Relaxed crystal structures

Dy2CuO4 (I4/mmm), relaxed in r2SCAN:
{"group": "I4/mmm", "cell": {"a": 3.839, "c": 11.625}, "sites": [["Dy", "4e", 0, 0, 0.3488], ["Cu", "2a", 0, 0, 0], ["O", "4c", 0, 0.5, 0], ["O", "4d", 0, 0.5, 0.25]]}

Sr4O(PO4)2 (I-42m), relaxed in r2SCAN:
{"group": "I-42m", "cell": {"a": 5.198, "c": 17.148}, "sites": [["Sr", "4c", 0, 0.5, 0], ["Sr", "4e", 0, 0, 0.1698], ["P", "4e", 0, 0, 0.353], ["O", "2a", 0, 0, 0], ["O", "8i", 0.3289, 0.3289, 0.0936], ["O", "8i", 0.3293, 0.3293, 0.8023]]}

Na2Dy2O(PO4)2 (I-42m), relaxed in r2SCAN:
{"group": "I-42m", "cell": {"a": 4.903, "c": 15.229}, "sites": [["Na", "4c", 0, 0.5, 0], ["Dy", "4e", 0, 0, 0.1492], ["P", "4e", 0, 0, 0.3485], ["O", "2a", 0, 0, 0], ["O", "8i", 0.3158, 0.3158, 0.0958], ["O", "8i", 0.3162, 0.3162, 0.7916]]}

Li2Dy2O(PO4)2 (I-42m), relaxed in r2SCAN:
{"group": "I-42m", "cell": {"a": 4.849, "c": 14.763}, "sites": [["Li", "4c", 0, 0.5, 0], ["Dy", "4e", 0, 0, 0.1477], ["P", "4e", 0, 0, 0.3555], ["O", "2a", 0, 0, 0], ["O", "8i", 0.3147, 0.3147, 0.0865], ["O", "8i", 0.3159, 0.3159, 0.7959]]}

Ag4P2O7 (P1), relaxed in r2SCAN:
{"group": "P1", "cell": {"a": 5.681, "b": 5.968, "c": 7.162, "alpha": 109.43, "beta": 63.79, "gamma": 124.38}, "sites": [["Ag", "1a", 0.737, 0.368, 0], ["Ag", "1a", 0.2416, 0.6946, 0.1442], ["Ag", "1a", 0.629, 1.113, 0.585], ["Ag", "1a", 0.317, 0.4271, 0.4576], ["P", "1a", 0.9774, 0.0138, 0.0858], ["P", "1a", -0.072, 0.8294, 0.6627], ["O", "1a", 0.2639, -0.0024, 0.013], ["O", "1a", -0.0047, 0.2728, 0.231], ["O", "1a", 0.9508, 0.0442, -0.1199], ["O", "1a", 0.6917, 0.7581, 0.1762], ["O", "1a", 0.2126, 0.9994, 0.4943], ["O", "1a", 0.9293, 0.5886, 0.6897], ["O", "1a", -0.3628, -0.2393, 0.6461]]}

Ag4P2O7 (Fmm2), relaxed in r2SCAN:
{"group": "Fmm2", "cell": {"a": 13.44, "b": 9.488, "c": 6.047}, "sites": [["Ag", "16e", 0.1637, 0.1508, 0.49], ["P", "8d", 0.1087, 0, -0.0143], ["O", "4a", 0, 0, 0.1002], ["O", "8d", 0.1798, 0, 0.183], ["O", "16e", 0.1176, 0.1338, 0.8486]]}

Ag4P2O7 (C2), relaxed in r2SCAN:
{"group": "C2", "cell": {"a": 9.448, "b": 5.999, "c": 6.789, "beta": 109.86}, "sites": [["Ag", "4c", 0.2903, 0.49, 0.2779], ["Ag", "4c", 0.987, 0.4496, 0.2782], ["P", "4c", 0.1125, 0.9714, 0.21], ["O", "2a", 0, 0.0925, 0], ["O", "4c", 0.1693, 0.1688, 0.3581], ["O", "4c", 0.2348, 0.8528, 0.1512], ["O", "4c", 1.0145, 0.8161, 0.2847]]}

K4P2O7 (C2), relaxed in r2SCAN:
{"group": "C2", "cell": {"a": 6.02, "b": 10.029, "c": 7.601, "beta": 101.8}, "sites": [["K", "2a", 0, 0, 0], ["K", "2b", 0, 0.0003, 0.5], ["K", "4c", 0.0577, 0.6703, 0.2792], ["P", "4c", 0.0424, 0.324, 0.2048], ["O", "2a", 0, 0.2614, 0], ["O", "4c", 0.1356, 0.2034, 0.318], ["O", "4c", 0.8147, 0.3735, 0.2337], ["O", "4c", 0.2167, 0.4348, 0.2109]]}

Cs4P2O7 (Amm2), relaxed in r2SCAN:
{"group": "Amm2", "cell": {"a": 8.435, "b": 6.314, "c": 10.844}, "sites": [["Cs", "2a", 0, 0, 0], ["Cs", "2b", 0.5, 0, 0.0184], ["Cs", "4c", 0.2484, 0, 0.3455], ["P", "4c", 0.1902, 0, 0.684], ["O", "2a", 0, 0, 0.7204], ["O", "4c", 0.2677, 0, 0.8107], ["O", "8f", 0.2221, 0.2008, 0.6106]]}

K4P2O7 (Amm2), relaxed in r2SCAN:
{"group": "Amm2", "cell": {"a": 7.907, "b": 5.771, "c": 9.932}, "sites": [["K", "2a", 0, 0, 0], ["K", "2b", 0.5, 0, 0.0207], ["K", "4c", 0.2568, 0, 0.346], ["P", "4c", 0.2007, 0, 0.6835], ["O", "2a", 0, 0, 0.7274], ["O", "4c", 0.2843, 0, 0.8208], ["O", "8f", 0.2313, 0.2193, 0.6026]]}

K4P2O7 (P-31m), relaxed in r2SCAN:
{"group": "P-31m", "cell": {"a": 5.626, "c": 7.393}, "sites": [["K", "2c", "1/3", "2/3", 0], ["K", "2d", "1/3", "2/3", 0.5], ["P", "2e", 0, 0, 0.219], ["O", "1a", 0, 0, 0], ["O", "6k", 0.2631, 0, 0.2664]]}

Cs4P2O7 (Cm), relaxed in r2SCAN:
{"group": "Cm", "cell": {"a": 6.269, "b": 10.88, "c": 7.796, "beta": 90.58}, "sites": [["Cs", "4b", 0, 0.3326, 0], ["Cs", "4b", -0.0418, 0.3338, 0.4997], ["P", "2a", 0.9731, 0, 0.2025], ["P", "2a", 0.9685, 0, 0.7951], ["O", "2a", 0.8994, 0, -0.0012], ["O", "2a", 0.2163, 0, 0.211], ["O", "4b", 0.8725, 0.118, 0.2691], ["O", "2a", 0.7486, 0, 0.7106], ["O", "4b", 0.0973, 0.117, 0.7664]]}

Cs2K2P2O7 (Cm), relaxed in r2SCAN:
{"group": "Cm", "cell": {"a": 6.015, "b": 10.386, "c": 7.327, "beta": 90.02}, "sites": [["Cs", "4b", 0, 0.3329, 0], ["K", "4b", -0.0165, 0.3332, 0.5], ["P", "2a", 0.9833, 0, 0.2245], ["P", "2a", 0.9831, 0, 0.775], ["O", "2a", 0.949, 0, -0.0002], ["O", "2a", 0.2331, 0, 0.2591], ["O", "4b", 0.867, 0.1234, 0.2833], ["O", "2a", 0.7433, 0, 0.7088], ["O", "4b", 0.1117, 0.1227, 0.732]]}

Cs2Dy4O7 (P-31m), relaxed in r2SCAN:
{"group": "P-31m", "cell": {"a": 5.975, "c": 7.689}, "sites": [["Dy", "2c", "1/3", "2/3", 0], ["Cs", "2d", "1/3", "2/3", 0.5], ["Dy", "2e", 0, 0, 0.2262], ["O", "1b", 0, 0, 0.5], ["O", "6k", 0.3519, 0, 0.1596]]}

Dy2CuO4 (Cmce), relaxed in r2SCAN:
{"group": "Cmce", "cell": {"a": 11.756, "b": 5.449, "c": 5.444}, "sites": [["Dy", "8d", 0.3467, 0, 0], ["Cu", "4a", 0, 0, 0], ["O", "8f", 0, 0.2948, 0.2059], ["O", "8e", 0.25, 0.2405, 0.25]]}

Dy2CuO4 (Cmce), relaxed in PBEsol:
{"group": "Cmce", "cell": {"a": 11.683, "b": 5.413, "c": 5.411}, "sites": [["Dy", "8d", 0.3471, 0, 0], ["Cu", "4a", 0, 0, 0], ["O", "8f", 0, 0.2904, 0.2102], ["O", "8e", 0.25, 0.2416, 0.25]]}
